Relaxed structures from a DFT study of C on O's site in MgO (Fm-3m)

They can include metastable forms, forms that only their symmetry keeps from distorting, and reference structures, such as a clean host or a free molecule. Many lattices were held, and may come from another functional. Learned potentials proposed many of the starting structures, and made any amorphous part.

A supercell with the defect (1 C, 80 Mg and 79 O atoms, charge -1, net moment 1 μB), relaxed in HSE06:
160
Lattice="4.2038 8.4076 -8.4076 8.4076 8.4076 4.2038 8.4076 -8.4076 4.2038" pbc="T T T"
Mg 4.195 8.374 -8.376
Mg 4.204 6.309 -6.309
O 6.3 6.274 -6.274
Mg 6.273 8.439 -6.297
O 8.438 8.412 -6.273
O 8.411 2.103 -4.208
Mg 10.513 2.101 -4.205
O 12.582 2.13 -4.2
Mg 4.203 4.204 -4.204
O 6.307 4.199 -4.2
Mg 8.407 4.209 -4.209
O 10.503 4.211 -4.205
O 4.196 6.302 -4.194
Mg 6.302 6.306 -4.207
O 8.407 6.307 -4.2
Mg 10.505 6.307 -4.207
O 6.299 8.412 -4.194
Mg 8.405 8.409 -4.206
O 10.516 8.407 -4.193
Mg 12.61 8.407 -4.201
O 8.41 10.51 -4.192
Mg 10.504 10.506 -4.202
O 12.611 10.506 -4.201
O 10.493 12.594 -4.2
Mg 12.598 12.602 -4.204
O 12.542 14.645 -4.203
O 8.408 0 -2.102
Mg 10.499 -0.002 -2.091
O 2.108 2.133 -2.133
Mg 4.203 2.098 -2.098
O 6.321 2.109 -2.11
Mg 8.409 2.106 -2.105
O 10.498 2.104 -2.101
Mg 12.615 2.097 -2.105
O 4.209 4.213 -2.107
Mg 6.307 4.205 -2.104
O 8.408 4.207 -2.107
Mg 10.51 4.2 -2.107
O 12.607 4.212 -2.101
Mg 14.715 4.212 -2.09
O 16.821 4.216 -2.096
O 6.304 6.309 -2.105
Mg 8.406 6.307 -2.106
O 10.51 6.306 -2.106
Mg 12.612 6.303 -2.103
O 14.717 6.309 -2.104
Mg 6.305 8.409 -2.104
O 8.407 8.408 -2.102
Mg 10.51 8.407 -2.099
O 12.617 8.407 -2.105
Mg 14.72 8.408 -2.105
Mg 8.409 10.509 -2.099
O 10.511 10.506 -2.098
Mg 12.612 10.511 -2.1
O 14.716 10.509 -2.105
Mg 10.508 12.61 -2.099
O 12.606 12.602 -2.097
Mg 14.711 12.615 -2.102
O 12.541 -0.001 -2.034
O 14.713 2.169 -2.034
O 10.507 -4.199 -0.004
Mg 6.302 -2.102 0.001
O 8.403 -2.103 0.004
Mg 10.506 -2.103 0.001
C 2.102 0 0
Mg 4.213 0.034 -0.03
O 6.314 0.005 -0.002
Mg 8.401 0 0.004
O 10.488 -0.001 0.019
Mg 12.597 0.001 0.009
Mg 2.136 2.111 0.032
Mg 6.315 2.115 -0.001
O 8.407 2.103 0
Mg 10.507 2.1 -0.003
O 12.603 2.107 0.013
Mg 14.711 2.113 0.01
O 4.272 2.17 0
Mg 4.217 4.213 0
O 6.321 4.221 -0.004
Mg 8.409 4.208 -0.002
O 10.507 4.188 -0.017
Mg 12.611 4.204 0
O 14.715 4.219 0.016
Mg 16.813 4.2 0.002
Mg 6.311 6.309 -0.002
O 8.405 6.305 -0.013
Mg 10.511 6.294 -0.01
O 12.62 6.301 -0.013
Mg 14.715 6.307 0.003
O 16.815 6.305 0
Mg 18.907 6.293 0.001
Mg 8.409 8.406 0.002
O 10.516 8.403 -0.01
Mg 12.626 8.407 -0.009
O 14.735 8.408 -0.019
Mg 16.822 8.407 -0.004
O 18.909 8.403 0.002
Mg 10.513 10.509 0.004
O 12.619 10.514 -0.009
Mg 14.717 10.511 -0.001
O 10.51 6.238 2.034
O 12.681 8.408 2.034
Mg 6.306 -4.204 2.102
O 8.407 -4.2 2.102
Mg 10.511 -4.208 2.102
Mg 4.186 -2.085 2.086
O 6.309 -2.102 2.105
Mg 8.404 -2.105 2.104
O 10.506 -2.102 2.105
Mg 12.611 -2.103 2.1
Mg 6.301 0.001 2.104
O 8.403 0 2.109
Mg 10.503 0 2.105
O 12.605 0 2.104
Mg 4.199 2.099 2.099
O 6.313 2.104 2.109
Mg 8.404 2.102 2.103
O 10.505 2.099 2.104
Mg 12.61 2.104 2.103
O 14.713 2.102 2.105
Mg 6.305 4.204 2.102
O 8.401 4.192 2.096
Mg 10.508 4.195 2.09
O 12.616 4.196 2.101
Mg 14.713 4.207 2.107
O 16.814 4.201 2.106
O 6.298 6.303 2.095
Mg 8.412 6.309 2.106
Mg 12.607 6.311 2.105
O 14.724 6.303 2.102
Mg 16.814 6.301 2.105
O 18.901 6.299 2.11
O 8.377 8.403 2.07
Mg 10.542 8.376 2.093
Mg 14.724 8.409 2.091
Mg 8.408 -4.208 4.205
O 10.514 -4.195 4.208
O 8.408 -2.101 4.205
Mg 10.51 -2.105 4.203
O 12.612 -2.098 4.2
O 10.509 0 4.204
Mg 12.613 0.001 4.201
O 14.706 0.001 4.193
Mg 10.508 2.105 4.204
O 12.61 2.101 4.203
Mg 14.718 2.101 4.207
O 16.815 2.101 4.2
O 10.504 4.195 4.2
Mg 12.611 4.208 4.203
O 14.72 4.196 4.205
Mg 16.816 4.199 4.209
Mg 10.475 6.297 4.173
O 12.641 6.277 4.2
Mg 12.615 -2.102 6.305
O 12.615 0 6.299
Mg 14.718 -0.002 6.304
Mg 12.614 2.104 6.304
O 14.709 2.102 6.303
Mg 16.833 2.085 6.322
O 12.612 4.2 6.306
